Relaxed structures: P-3m1 La2O3(0001) on C2/c ZnSiO3(100)

7 cells of La2O3(0001) on 2 of ZnSiO3(100), with [1-540] along [01-1]; the film is strained by +1.8% and +1.3% in the plane and −1.9% along its normal. The learned potential PET-MAD placed the film on the substrate, for up to three pairs of terminations. DFT then relaxed up to 6 Å on each side of the interface, with the rest of the substrate held and the rest of the film rigid, and the same atoms of each slab alone.

The strained slab of P-3m1 La2O3(0001) alone (42 La and 63 O atoms), relaxed in r2SCAN+rVV10:
105
Lattice="5.2836 9.1084 0 -5.2836 9.1084 0 0 0 30.24" pbc="T T F"
O 1.802 4.436 7.202
O -1.218 7.04 7.205
O 2.557 8.343 7.194
O -4.236 9.642 7.22
O -0.46 10.942 7.188
O 3.311 12.247 7.193
O 0.292 14.847 7.19
La -0.456 4.867 7.767
La 3.316 6.173 7.764
La -3.48 7.466 7.771
La 0.298 8.772 7.764
La 4.065 10.078 7.77
La -2.716 11.374 7.771
La 1.049 12.677 7.759
O 0.277 2.715 9.244
O -2.742 5.31 9.241
O 1.044 6.612 9.241
O -1.97 9.221 9.245
O 1.797 10.513 9.238
O -1.218 13.11 9.237
O -0.474 17.007 9.239
La 1.785 4.446 10.685
La -1.232 7.05 10.685
La 2.543 8.346 10.686
La -4.25 9.652 10.683
La -0.476 10.95 10.686
La 3.296 12.253 10.686
La 0.278 14.852 10.685
O -0.474 4.879 11.319
O 3.3 6.175 11.32
O -3.492 7.481 11.315
O 0.284 8.778 11.32
O 4.057 10.079 11.316
O -2.739 11.384 11.317
O 1.037 12.682 11.321
O 1.786 4.446 13.104
O -1.233 7.049 13.104
O 2.541 8.35 13.104
O -4.252 9.651 13.104
O -0.478 10.952 13.104
O 3.296 12.253 13.104
O 0.276 14.856 13.104
La -0.475 4.877 13.735
La 3.299 6.178 13.735
La -3.495 7.479 13.735
La 0.279 8.78 13.735
La 4.053 10.082 13.735
La -2.74 11.383 13.735
La 1.034 12.684 13.735
O 0.277 2.714 15.193
O -2.742 5.316 15.193
O 1.032 6.618 15.193
O -1.987 9.22 15.193
O 1.787 10.521 15.193
O -1.232 13.124 15.193
O -0.478 17.027 15.193
La 1.782 4.446 16.649
La -1.237 7.048 16.649
La 2.537 8.349 16.649
La -4.257 9.651 16.649
La -0.483 10.952 16.649
La 3.292 12.253 16.649
La 0.272 14.855 16.649
O -0.478 4.877 17.283
O 3.296 6.178 17.283
O -3.497 7.48 17.283
O 0.277 8.781 17.283
O 4.051 10.082 17.283
O -2.743 11.383 17.283
O 1.031 12.684 17.283
O 1.78 4.447 19.047
O -1.239 7.049 19.047
O 2.535 8.351 19.047
O -4.258 9.652 19.047
O -0.484 10.953 19.047
O 3.29 12.254 19.047
O 0.271 14.857 19.047
La -0.476 4.88 19.696
La 3.299 6.181 19.696
La -3.495 7.482 19.696
La 0.279 8.783 19.696
La 4.053 10.085 19.696
La -2.74 11.386 19.696
La 1.034 12.687 19.696
O 0.266 2.712 21.151
O -2.753 5.315 21.151
O 1.021 6.616 21.151
O -1.998 9.218 21.151
O 1.776 10.52 21.151
O -1.244 13.122 21.151
O -0.489 17.025 21.151
La 1.772 4.454 22.657
La -1.248 7.057 22.657
La 2.526 8.358 22.657
La -4.267 9.659 22.657
La -0.493 10.96 22.657
La 3.281 12.262 22.657
La 0.262 14.864 22.657
O -0.491 4.885 23.249
O 3.283 6.187 23.249
O -3.51 7.488 23.249
O 0.264 8.789 23.249
O 4.038 10.09 23.249
O -2.756 11.391 23.249
O 1.018 12.692 23.249
